Relaxed crystal structures

V2O5 (C2/m), no spin, relaxed in r2SCAN+rVV10:
{"group": "C2/m", "cell": {"a": 11.509, "b": 3.539, "c": 4.241, "beta": 90.38}, "sites": [["V", "4i", 0.1483, 0, 0.1091], ["O", "4i", 0.1467, 0, 0.4811], ["O", "4i", 0.3186, 0, 0.9988], ["O", "2a", 0, 0, 0]]}
